Relaxed structures from a DFT study of interstitial C at the coincidence interface of B20 CoSi(001) with O-terminated α-quartz SiO2(0001)

They can include metastable forms and reference structures, such as a clean host or a free molecule. Learned potentials proposed many of the starting structures, and made any amorphous part.

A periodic cell (CCo81O84Si116), relaxed in r2SCAN with the first 53 atoms held:
282
Lattice="8.7644 0 0 -4.3822 17.5288 0 0.4487 0.4788 22.386" pbc="T T T"
Si 4.961 2.106 0.055
Si 5.24 7.024 0.192
Co 1.742 8.999 0.379
Si 0.798 11.449 0.407
Si 0.875 2.585 0.453
Si -3.545 15.672 0.505
Si 0.904 15.664 0.513
Co 1.72 0.313 0.612
Co 6.08 4.742 0.554
Co 1.71 4.808 0.555
Si 0.775 6.864 0.585
Co 6.117 9.206 0.722
Co 1.696 13.531 0.729
Co 6.09 0.322 0.773
Co -2.66 13.545 0.801
Si -0.496 4.602 1.247
Si 8.269 0.207 1.279
Si -0.508 8.976 1.32
Si 3.877 13.313 1.329
Si 3.868 0.141 1.441
Co 3.057 2.437 1.383
Si 3.843 4.599 1.356
Co -1.408 6.84 1.446
Co 3.075 6.915 1.446
Si 3.875 9.056 1.356
Co -1.292 11.284 1.366
Si -0.504 13.457 1.439
Co 7.423 2.461 1.516
Co 2.893 11.208 1.535
Co -1.381 15.606 1.588
Co 3.031 15.618 1.562
Si 5.923 9.866 20.24
Si 1.779 1.91 20.289
Si 1.935 6.838 20.293
Si 1.665 12.05 20.29
Si -2.712 14.77 20.303
Si 1.408 17.558 20.334
Si 5.902 5.007 20.362
O 5.599 11.293 20.96
O 2.257 5.487 21.055
O 2.32 0.68 21.152
O 5.605 1.396 21.216
O 0.958 2.953 21.24
O -2.026 13.551 21.185
O 5.63 6.295 21.336
O 5.339 15.816 21.296
O 1.158 16.252 21.252
O 1.503 8 21.426
O 6.083 8.739 21.401
O 1.635 10.843 21.438
O 1.351 13.187 21.415
O 6.093 3.86 21.544
Si -2.283 12.115 22.076
Co 0.841 1.568 2.684
Co 5.193 1.591 2.736
Si 1.708 3.799 2.69
Si 6.035 3.793 2.655
Co 0.837 5.942 2.711
Co 5.182 5.952 2.687
Si 1.686 8.198 2.694
Si 6.036 8.171 2.729
Co 0.753 10.284 2.696
Co 5.194 10.336 2.793
Si -2.736 12.51 2.777
Si 1.657 12.561 2.79
Co 0.804 14.724 2.836
Co 5.156 14.709 2.78
Si -2.72 16.944 2.78
Si 1.69 16.941 2.809
Si -1.334 5.949 3.526
Si 3.063 5.975 3.543
Si -1.359 10.351 3.545
Si 3.056 1.589 3.557
Si 7.448 1.589 3.564
Co -0.404 3.727 3.596
Co 3.934 3.713 3.607
Co -0.446 8.094 3.619
Co 3.935 8.115 3.64
Si 3.039 10.352 3.587
Si -1.351 14.73 3.645
Si 3.044 14.726 3.625
Co -0.464 12.477 3.669
Co 3.913 12.475 3.686
Co -0.447 16.874 3.694
Co 3.95 16.883 3.668
Co 1.747 0.275 4.931
Co 6.143 0.263 4.938
Si 0.884 2.405 4.946
Si 5.259 2.396 4.946
Co 1.758 4.634 4.877
Co 6.126 4.624 4.862
Si 0.877 6.775 4.929
Si 5.249 6.761 4.922
Co 1.727 9.028 4.89
Co 6.093 9.019 4.9
Co -2.664 13.405 4.95
Si 0.851 11.161 4.965
Si 5.235 11.168 4.995
Co 1.735 13.393 4.958
Si -3.53 15.554 5.01
Si 0.863 15.559 5.016
Si -0.499 4.596 5.723
Si 3.888 4.572 5.743
Si -0.536 8.976 5.741
Si 3.874 0.218 5.822
Si 8.268 0.204 5.808
Co 3.026 2.421 5.844
Co 7.403 2.455 5.792
Co -1.382 6.815 5.766
Co 3.012 6.822 5.805
Si 3.862 8.973 5.774
Co -1.392 11.211 5.84
Si -0.522 13.355 5.805
Si 3.865 13.352 5.826
Co 2.965 11.223 5.858
Co -1.395 15.628 5.865
Co 3.006 15.608 5.854
Co 0.784 1.54 7.09
Co 5.24 1.508 7.087
Si 1.703 3.737 7.124
Co 0.838 5.895 7.07
Co 5.198 5.9 7.064
Si 1.692 8.121 7.14
Si 6.051 8.142 7.099
Co 0.806 10.236 7.068
Co 5.153 10.289 7.122
Co 0.804 14.667 7.093
Si 6.099 3.72 7.179
Si -2.732 12.537 7.215
Co 5.153 14.705 7.161
Si -2.705 16.934 7.207
Si 1.725 16.933 7.239
Si 1.641 12.487 7.348
Si 7.407 1.52 7.941
Co 3.955 3.736 7.934
Co -0.422 3.775 7.943
Si 3.045 5.937 7.937
Si 7.465 5.987 7.915
Co -0.454 8.081 7.932
Si 2.988 10.29 7.937
Si -1.359 14.661 7.917
Si 2.911 14.659 7.921
Co 3.897 8.065 8.046
Si -1.26 10.406 8.024
Co -0.54 12.546 8.014
Co 3.883 12.501 8.037
Si 3.195 1.579 8.091
Co -0.413 16.806 8.097
Co 3.925 16.898 8.126
Co 1.646 0.423 9.22
Co 6.169 4.726 9.203
Co 6.135 9.048 9.175
Co 1.718 4.618 9.286
Si 5.308 6.801 9.329
Si 0.834 6.793 9.417
Co 1.763 8.907 9.39
Co 0.681 11.088 9.433
Co -2.705 13.386 9.355
Si 0.748 2.453 9.495
Si 5.243 11.125 9.455
Co 1.847 16.104 9.466
Co 1.778 13.315 9.635
Si -2.87 15.754 9.697
Co 5.27 0.889 9.779
Co 7.179 2.648 9.806
Co 3.92 14.875 9.79
Si 4.037 4.678 9.926
C 0.209 16.745 9.895
Si -0.501 9.108 9.983
Co 2.911 11.077 9.981
Co -0.719 15.148 10.015
Co 3.083 2.473 10.132
Co -1.316 6.989 10.125
Si 4.012 9.034 10.145
Si 7.659 0.289 10.17
Si -0.506 4.726 10.162
Co 2.981 6.676 10.223
Si -0.72 12.697 10.363
Si 4.051 12.88 10.621
Si -1.198 17.727 10.766
Si 1.649 14.783 11.3
Si 5.748 2.251 11.444
Si 1.89 5.122 11.427
Si 1.587 10.004 11.416
O 4.035 8.067 11.573
O 3.815 17.739 11.751
O 0.197 4.947 11.886
O -1.113 12.268 11.929
O 4.32 2.898 12.029
O 7.132 6.812 11.987
O 0.13 15.099 12.01
O 0.126 9.999 12.212
O 4.261 12.737 12.251
O -1.341 17.245 12.343
O 2.515 14.699 12.692
O 2.512 4.569 12.823
O 2.477 9.707 12.778
O 6.55 1.95 12.851
Si -0.69 5.985 12.934
Si -0.548 11.233 13.04
Si 7.888 1.041 13.112
Si 3.614 8.603 13.074
Si -0.507 16.103 13.152
Si 3.65 3.557 13.368
Si 3.649 13.747 13.352
O 0.375 1.963 13.587
O 0.464 6.835 13.678
O 4.858 9.285 13.801
O 0.542 12.039 13.916
O 4.822 14.676 13.921
O 7.341 5.002 13.98
O 3.016 7.408 13.979
O -1.622 10.518 13.99
O 0.639 16.859 13.975
O -1.402 15.212 14.14
O 2.932 2.404 14.22
O 4.757 4.365 14.179
O 3.156 17.556 14.322
O 3.005 12.857 14.527
Si 1.456 2.053 14.799
Si 1.634 7.064 14.765
Si 6.038 9.689 14.813
Si -2.691 14.647 14.927
Si 6.142 4.601 14.979
Si 1.626 12.253 15.093
Si 1.796 17.107 15.07
O 1.527 0.614 15.501
O 6.593 8.335 15.52
O -2.426 13.15 15.485
O 1.853 5.73 15.628
O 6.54 3.242 15.743
O 1.219 8.296 15.721
O 1.977 10.836 15.765
O 2.1 15.724 15.839
O 1.078 3.207 15.868
O 5.883 5.811 16.008
O 5.505 10.674 15.976
O 5.684 0.745 16.077
O 1.037 13.301 16.18
O -3.042 15.579 16.184
Si 1.478 9.588 16.647
Si 5.861 12.107 16.632
Si 1.423 4.569 16.67
Si 6.136 7.263 16.655
Si -3.035 17.098 16.714
Si 6.006 2.151 16.816
Si 1.477 14.685 16.909
O 4.743 7.74 17.322
O 4.504 12.608 17.342
O 0.09 9.998 17.363
O 4.672 2.726 17.509
O 0.079 4.994 17.458
O 4.317 17.317 17.47
O 0.164 15.351 17.552
O 2.669 4.408 17.681
O 2.615 9.276 17.738
O -1.699 11.936 17.709
O -1.739 17.261 17.657
O 7.296 7.123 17.776
O 7.172 1.928 17.906
O 2.613 14.361 18.017
Si 3.818 8.464 18.428
Si -0.638 10.953 18.436
Si 3.768 3.589 18.536
Si -0.542 6.026 18.538
Si -0.68 16.372 18.487
Si 8.15 0.832 18.587
Si 3.774 13.374 18.555
O 0.699 1.554 19.136
O 0.333 17.447 19.137
O 4.723 9.527 19.242
O 0.462 11.837 19.234
O 4.739 4.631 19.333
O 0.656 6.79 19.285
O 4.906 14.195 19.337
O 3.208 7.389 19.451
O -1.431 9.995 19.471
O 3.054 12.274 19.517
O -1.495 15.433 19.506
O 3.048 2.628 19.579
O 7.291 5.205 19.581
O 2.908 17.578 19.713

A periodic cell (CCo81O84Si116), relaxed in r2SCAN with the first 53 atoms held:
282
Lattice="8.7644 0 0 -4.3822 17.5288 0 0.4487 0.4788 22.386" pbc="T T T"
Si 4.961 2.106 0.055
Si 5.24 7.024 0.192
Co 1.742 8.999 0.379
Si 0.798 11.449 0.407
Si 0.875 2.585 0.453
Si -3.545 15.672 0.505
Si 0.904 15.664 0.513
Co 1.72 0.313 0.612
Co 6.08 4.742 0.554
Co 1.71 4.808 0.555
Si 0.775 6.864 0.585
Co 6.117 9.206 0.722
Co 1.696 13.531 0.729
Co 6.09 0.322 0.773
Co -2.66 13.545 0.801
Si -0.496 4.602 1.247
Si 8.269 0.207 1.279
Si -0.508 8.976 1.32
Si 3.877 13.313 1.329
Si 3.868 0.141 1.441
Co 3.057 2.437 1.383
Si 3.843 4.599 1.356
Co -1.408 6.84 1.446
Co 3.075 6.915 1.446
Si 3.875 9.056 1.356
Co -1.292 11.284 1.366
Si -0.504 13.457 1.439
Co 7.423 2.461 1.516
Co 2.893 11.208 1.535
Co -1.381 15.606 1.588
Co 3.031 15.618 1.562
Si 5.923 9.866 20.24
Si 1.779 1.91 20.289
Si 1.935 6.838 20.293
Si 1.665 12.05 20.29
Si -2.712 14.77 20.303
Si 1.408 17.558 20.334
Si 5.902 5.007 20.362
O 5.599 11.293 20.96
O 2.257 5.487 21.055
O 2.32 0.68 21.152
O 5.605 1.396 21.216
O 0.958 2.953 21.24
O -2.026 13.551 21.185
O 5.63 6.295 21.336
O 5.339 15.816 21.296
O 1.158 16.252 21.252
O 1.503 8 21.426
O 6.083 8.739 21.401
O 1.635 10.843 21.438
O 1.351 13.187 21.415
O 6.093 3.86 21.544
Si -2.283 12.115 22.076
Co 0.836 1.57 2.684
Co 5.19 1.594 2.734
Si 1.705 3.803 2.689
Si 6.034 3.797 2.653
Co 0.835 5.947 2.711
Co 5.181 5.956 2.688
Si 1.687 8.201 2.696
Si 6.039 8.175 2.733
Co 0.755 10.286 2.698
Co 5.198 10.339 2.794
Si -2.733 12.512 2.778
Si 1.663 12.566 2.792
Co -3.606 14.712 2.782
Co 0.809 14.727 2.838
Si -2.72 16.948 2.78
Si 1.689 16.945 2.811
Si -1.335 5.956 3.528
Si 3.061 5.983 3.544
Si -1.355 10.356 3.548
Si 3.052 1.594 3.556
Si 7.441 1.596 3.567
Co -0.408 3.733 3.593
Co 3.93 3.721 3.603
Co -0.447 8.101 3.624
Co 3.937 8.122 3.642
Si 3.043 10.355 3.588
Si -1.347 14.734 3.641
Si 3.047 14.734 3.627
Co -0.457 12.48 3.672
Co 3.916 12.482 3.687
Co -0.45 16.88 3.693
Co 3.947 16.894 3.67
Co 1.742 0.283 4.932
Co 6.127 0.273 4.94
Si 0.873 2.41 4.944
Si 5.251 2.408 4.939
Co 1.751 4.642 4.873
Co 6.121 4.633 4.858
Si 0.874 6.784 4.931
Si 5.247 6.769 4.923
Co 1.724 9.034 4.894
Co 6.099 9.029 4.908
Co -2.652 13.408 4.95
Si 0.856 11.163 4.971
Si 5.243 11.173 4.996
Co 1.736 13.407 4.971
Si -3.526 15.568 5
Si 0.873 15.575 5.021
Si -0.505 4.601 5.726
Si 3.88 4.583 5.737
Si 3.859 0.223 5.828
Si 8.25 0.233 5.807
Co 3.011 2.435 5.833
Co 7.393 2.469 5.79
Co -1.384 6.823 5.773
Co 3.006 6.835 5.807
Si -0.527 8.989 5.755
Si 3.859 8.981 5.781
Si -0.496 13.368 5.799
Si 3.872 13.364 5.823
Co -1.381 11.229 5.863
Co 2.983 11.215 5.851
Co -1.382 15.645 5.854
Co 3.008 15.633 5.853
Co 5.184 1.522 7.07
Co 0.786 1.556 7.093
Si 1.689 3.747 7.118
Co 0.824 5.904 7.068
Co 5.191 5.903 7.064
Si 1.682 8.136 7.148
Si 6.039 8.139 7.096
Co 0.818 10.271 7.097
Co 5.153 10.295 7.135
Co 0.839 14.706 7.123
Co 5.184 14.719 7.14
Si 6.083 3.729 7.168
Si -2.731 12.531 7.202
Si -2.706 16.945 7.214
Si 1.688 12.525 7.272
Si 1.658 16.962 7.28
Si -1.357 14.659 7.834
Si 7.385 1.553 7.946
Co 3.94 3.741 7.92
Si 3.038 5.947 7.932
Si 7.455 5.978 7.921
Co -0.466 8.079 7.938
Si 3.01 14.76 7.926
Co -0.425 3.768 7.953
Co 3.882 8.075 8.05
Si 2.972 10.317 7.972
Si -1.241 10.393 8.035
Co 3.896 12.493 8.029
Co -0.5 12.58 8.035
Co 3.906 16.95 8.048
Si 3.147 1.599 8.08
Co -0.482 16.818 8.254
Co 1.674 0.374 9.242
Co 6.164 4.707 9.206
Co 6.11 9.028 9.166
Co 1.702 4.645 9.261
Si 5.294 6.787 9.324
Si 0.816 6.794 9.422
Co 1.733 8.913 9.399
Si 5.205 11.092 9.432
Co -2.771 13.379 9.353
Co 1.8 16.104 9.433
Si 0.78 2.434 9.515
Co 2.016 13.488 9.537
Co 5.459 0.854 9.589
Co 0.522 11.043 9.632
Si -2.581 15.707 9.671
Co -0.415 14.488 9.822
Co 4.051 15.12 9.812
Co 7.224 2.623 9.855
Si 4.031 4.675 9.921
C 0.377 12.819 9.851
Si -0.554 9.046 10.005
Co 2.961 11.071 10.032
Co 3.07 2.527 10.114
Co -1.337 6.955 10.141
Si -0.506 4.71 10.169
Co 2.971 6.676 10.221
Si 3.986 9.016 10.152
Si 3.303 17.696 10.18
Si -1.312 12.305 10.548
Si 4.052 13.013 10.517
Si -0.861 17.731 10.491
Si 1.815 14.877 11.26
Si 5.704 2.131 11.389
Si 1.903 5.09 11.414
Si 1.542 9.928 11.444
O 4.05 8.058 11.585
O 3.853 17.708 11.757
O 0.216 4.925 11.895
O 0.262 14.973 11.911
O 4.27 2.737 12.001
O 7.129 6.767 12.007
O -1.11 17.134 12.034
O -1.442 11.984 12.15
O 4.203 12.725 12.142
O 0.146 9.89 12.347
O 2.62 14.772 12.678
O 6.528 1.882 12.798
O 2.548 4.519 12.794
O 2.544 9.758 12.752
Si -0.668 5.96 12.947
Si -0.417 16.016 12.988
Si 7.886 1.019 13.102
Si 3.654 8.629 13.077
Si -0.564 11.088 13.181
Si 3.661 3.476 13.331
Si 3.676 13.718 13.306
O 0.354 1.962 13.581
O 0.5 6.822 13.66
O 4.917 9.31 13.785
O 0.525 12.051 13.883
O 4.883 14.584 13.883
O 0.664 16.787 13.89
O 7.378 5.001 14.028
O 3.035 7.459 14.003
O -1.377 15.164 13.963
O 4.809 4.282 14.092
O 2.924 2.366 14.223
O -1.465 10.355 14.268
O 3.153 17.545 14.321
O 2.998 12.828 14.459
Si 1.436 2.051 14.795
Si 1.648 7.074 14.765
Si 6.033 9.613 14.906
Si -2.608 14.599 14.852
Si 6.149 4.535 14.962
Si 1.777 17.07 15.024
Si 1.624 12.244 15.058
O 1.479 0.622 15.514
O -2.367 13.109 15.458
O 1.873 5.742 15.632
O 6.508 8.22 15.565
O 6.545 3.166 15.704
O 1.197 8.291 15.722
O 1.958 10.824 15.731
O 1.074 3.226 15.84
O 2.095 15.705 15.818
O 5.619 0.701 16.02
O 5.823 5.697 16.033
O 5.472 10.64 16.022
O -2.932 15.567 16.09
O 1.056 13.289 16.156
Si 1.477 9.585 16.638
Si 5.876 12.094 16.621
Si 1.448 4.567 16.66
Si 6.08 7.144 16.693
Si -2.998 17.059 16.691
Si 6.009 2.081 16.783
Si 1.488 14.669 16.897
O 4.527 12.634 17.319
O 4.701 7.646 17.359
O 0.104 9.989 17.381
O 4.718 2.686 17.532
O 0.115 4.97 17.479
O 4.379 17.202 17.514
O 2.713 4.378 17.641
O 0.177 15.321 17.558
O -1.694 17.248 17.616
O 2.636 9.277 17.709
O -1.69 11.925 17.704
O 7.211 1.815 17.819
O 7.261 7.041 17.79
O 2.625 14.354 18.002
Si 3.815 8.457 18.43
Si -0.633 10.948 18.443
Si 3.794 3.567 18.525
Si 3.783 13.369 18.547
Si -0.665 16.358 18.477
Si 8.181 0.763 18.576
Si -0.531 5.989 18.555
O 0.703 1.533 19.132
O 0.342 17.438 19.131
O 4.742 9.521 19.22
O 0.46 11.843 19.237
O 4.75 4.627 19.323
O 0.654 6.788 19.285
O 4.905 14.186 19.343
O 3.202 7.411 19.474
O -1.426 9.995 19.48
O 3.051 12.267 19.502
O -1.504 15.437 19.495
O 3.046 2.629 19.572
O 7.311 5.169 19.607
O 2.911 17.564 19.717

A periodic cell (CCo81O84Si116), relaxed in r2SCAN with the first 53 atoms held:
282
Lattice="8.7644 0 0 -4.3822 17.5288 0 0.4487 0.4788 22.386" pbc="T T T"
Si 4.961 2.106 0.055
Si 5.24 7.024 0.192
Co 1.742 8.999 0.379
Si 0.798 11.449 0.407
Si 0.875 2.585 0.453
Si -3.545 15.672 0.505
Si 0.904 15.664 0.513
Co 1.72 0.313 0.612
Co 6.08 4.742 0.554
Co 1.71 4.808 0.555
Si 0.775 6.864 0.585
Co 6.117 9.206 0.722
Co 1.696 13.531 0.729
Co 6.09 0.322 0.773
Co -2.66 13.545 0.801
Si -0.496 4.602 1.247
Si 8.269 0.207 1.279
Si -0.508 8.976 1.32
Si 3.877 13.313 1.329
Si 3.868 0.141 1.441
Co 3.057 2.437 1.383
Si 3.843 4.599 1.356
Co -1.408 6.84 1.446
Co 3.075 6.915 1.446
Si 3.875 9.056 1.356
Co -1.292 11.284 1.366
Si -0.504 13.457 1.439
Co 7.423 2.461 1.516
Co 2.893 11.208 1.535
Co -1.381 15.606 1.588
Co 3.031 15.618 1.562
Si 5.923 9.866 20.24
Si 1.779 1.91 20.289
Si 1.935 6.838 20.293
Si 1.665 12.05 20.29
Si -2.712 14.77 20.303
Si 1.408 17.558 20.334
Si 5.902 5.007 20.362
O 5.599 11.293 20.96
O 2.257 5.487 21.055
O 2.32 0.68 21.152
O 5.605 1.396 21.216
O 0.958 2.953 21.24
O -2.026 13.551 21.185
O 5.63 6.295 21.336
O 5.339 15.816 21.296
O 1.158 16.252 21.252
O 1.503 8 21.426
O 6.083 8.739 21.401
O 1.635 10.843 21.438
O 1.351 13.187 21.415
O 6.093 3.86 21.544
Si -2.283 12.115 22.076
Co 0.836 1.569 2.687
Co 5.191 1.592 2.737
Si 1.707 3.8 2.691
Si 6.036 3.795 2.655
Co 0.837 5.944 2.71
Co 5.182 5.955 2.686
Si 1.687 8.2 2.691
Si 6.038 8.174 2.73
Co 0.755 10.288 2.694
Co 5.195 10.339 2.792
Si -2.736 12.513 2.776
Si 1.661 12.568 2.792
Co 0.805 14.728 2.838
Co 5.153 14.712 2.781
Si -2.722 16.947 2.783
Si 1.689 16.945 2.812
Si -1.331 5.952 3.526
Si 3.064 5.979 3.543
Si -1.357 10.356 3.544
Si 3.052 1.593 3.559
Si 7.442 1.594 3.571
Co -0.406 3.728 3.598
Co 3.934 3.718 3.604
Co -0.445 8.097 3.616
Co 3.939 8.119 3.64
Si 3.043 10.357 3.587
Si -1.35 14.738 3.643
Si 3.042 14.735 3.632
Co -0.46 12.485 3.669
Co 3.91 12.481 3.687
Co -0.45 16.881 3.698
Co 3.944 16.89 3.676
Co 1.739 0.282 4.936
Co 6.133 0.27 4.945
Si 5.259 2.405 4.943
Co 1.756 4.637 4.874
Co 6.13 4.63 4.859
Si 0.881 6.781 4.927
Si 5.253 6.767 4.922
Co 1.738 9.029 4.879
Co 6.098 9.024 4.901
Co -2.663 13.413 4.939
Si 0.874 2.405 4.954
Si 0.859 11.168 4.957
Si 5.234 11.171 4.992
Co 1.731 13.408 4.967
Si -3.534 15.567 5.008
Si 0.869 15.571 5.027
Si -0.497 4.599 5.729
Si 3.889 4.585 5.737
Si -0.528 8.978 5.736
Si 3.862 0.223 5.839
Si 8.246 0.219 5.825
Co 3.017 2.435 5.835
Co 7.4 2.46 5.808
Co -1.376 6.821 5.768
Co 3.015 6.832 5.801
Si 3.864 8.979 5.777
Co -1.389 11.223 5.834
Si -0.508 13.375 5.801
Si 3.863 13.36 5.825
Co 2.964 11.235 5.867
Co -1.389 15.647 5.852
Co 2.999 15.623 5.872
Co 0.817 10.243 7.036
Co 0.777 1.543 7.105
Co 5.206 1.526 7.072
Si 1.699 3.746 7.122
Co 0.839 5.909 7.066
Co 5.208 5.905 7.062
Si 1.702 8.135 7.148
Si 6.06 8.143 7.101
Co 5.16 10.287 7.118
Co 0.835 14.702 7.128
Co 5.162 14.716 7.146
Si 6.096 3.73 7.17
Si -2.736 12.538 7.172
Si -2.714 16.933 7.221
Si 1.675 16.96 7.299
Si 1.641 12.503 7.378
Co 3.95 3.745 7.918
Si -1.288 5.993 7.921
Si 3.057 5.951 7.931
Co -0.434 8.09 7.942
Si 2.97 10.295 7.948
Si -1.347 14.68 7.85
Si 2.974 14.669 7.936
Si 7.403 1.541 8
Co -0.408 3.776 7.953
Si -1.237 10.394 8.002
Co 3.909 12.475 8.036
Co -0.563 12.581 8
Si 3.161 1.602 8.067
Co 3.902 8.075 8.051
Co 3.893 16.911 8.094
Co -0.453 16.858 8.187
Co 1.697 0.379 9.232
Co 6.187 4.715 9.198
Co 6.168 9.032 9.178
Co 1.727 4.653 9.26
Si 5.321 6.792 9.322
Co -2.718 13.383 9.306
Si 0.85 6.815 9.431
Co 1.772 8.936 9.435
Co 0.649 11.112 9.414
Si 5.338 11.117 9.439
Co 1.715 15.925 9.405
Si 0.801 2.451 9.511
Co 5.5 0.814 9.589
Co 2.015 13.269 9.73
Si -2.619 15.705 9.705
Co 4.014 15.03 9.805
Co 7.218 2.671 9.868
Si 4.055 4.673 9.923
Co -0.479 14.706 9.874
Si -0.479 9.112 10.004
Co 3.115 11.049 10.006
Co 3.097 2.518 10.103
Co -1.303 6.987 10.129
Si -0.478 4.733 10.163
Co 3.001 6.68 10.228
Si 4.059 8.997 10.161
Si 3.177 17.48 10.214
Si -0.94 12.525 10.379
Si -0.842 17.675 10.471
Si 4.213 12.971 10.574
C 1.591 11.84 10.799
Si 1.704 14.773 11.289
Si 5.69 2.103 11.377
Si 1.917 5.102 11.413
Si 1.562 10.105 11.494
O 4.038 8.054 11.598
O 3.82 17.672 11.733
O 0.226 4.95 11.887
O 4.257 2.709 11.994
O 7.127 6.78 11.979
O -1.243 12.102 11.951
O 0.177 14.96 11.962
O -1.103 17.177 12.049
O 4.337 12.792 12.206
O 0.102 9.88 12.28
O 2.576 14.747 12.67
O 6.518 1.856 12.786
O 2.536 4.491 12.786
O 2.513 9.759 12.796
Si -0.696 5.957 12.931
Si -0.472 16.041 13.021
Si 7.868 0.986 13.087
Si 3.589 8.599 13.088
Si -0.594 11.127 13.073
Si 3.643 3.444 13.325
Si 3.654 13.735 13.33
O 0.342 1.92 13.567
O 0.419 6.819 13.71
O 4.826 9.24 13.859
O 0.465 11.996 13.925
O 0.626 16.77 13.934
O 7.333 4.953 13.957
O 2.964 7.395 13.96
O 4.773 14.653 14
O -1.473 15.216 13.972
O 4.775 4.248 14.107
O -1.639 10.433 14.053
O 2.903 2.33 14.209
O 3.133 17.513 14.303
O 2.955 12.788 14.421
Si 1.418 2.02 14.786
Si 1.603 7.05 14.775
Si 6.128 4.538 14.942
Si 6.006 9.634 14.868
Si -2.664 14.625 14.893
Si 1.767 17.061 15.037
Si 1.594 12.219 15.058
O -2.389 13.123 15.45
O 1.464 0.592 15.511
O 1.84 5.717 15.636
O 6.569 8.28 15.554
O 6.54 3.193 15.723
O 1.201 8.279 15.737
O 1.06 3.196 15.833
O 1.963 10.817 15.751
O 2.096 15.702 15.834
O 5.636 0.711 16.023
O 5.834 5.751 15.965
O 5.495 10.652 16.015
O 1.047 13.285 16.151
O -2.923 15.553 16.174
Si 1.479 9.576 16.649
Si 5.878 12.104 16.619
Si 1.434 4.535 16.661
Si 6.111 7.182 16.656
Si -3.002 17.063 16.72
Si 6.012 2.092 16.789
Si 1.478 14.659 16.901
O 4.732 7.672 17.341
O 4.526 12.632 17.323
O 0.102 9.988 17.382
O 4.714 2.678 17.539
O 0.109 4.935 17.494
O 4.369 17.213 17.527
O 2.707 4.356 17.633
O 0.166 15.322 17.553
O -1.695 17.276 17.637
O 2.636 9.267 17.72
O -1.683 11.938 17.699
O 7.209 1.831 17.831
O 7.284 7.033 17.758
O 2.612 14.341 18.009
Si 3.826 8.448 18.426
Si -0.634 10.954 18.439
Si 3.792 3.563 18.528
Si -0.528 5.983 18.547
Si 3.78 13.366 18.55
Si -0.667 16.362 18.477
Si 8.176 0.776 18.585
O 0.704 1.544 19.131
O 0.35 17.434 19.127
O 4.739 9.515 19.227
O 0.461 11.845 19.236
O 4.749 4.626 19.322
O 0.657 6.782 19.28
O 4.902 14.187 19.346
O 3.208 7.394 19.462
O -1.429 10.001 19.476
O 3.054 12.262 19.508
O -1.506 15.44 19.494
O 3.05 2.63 19.583
O 7.307 5.181 19.605
O 2.915 17.573 19.728
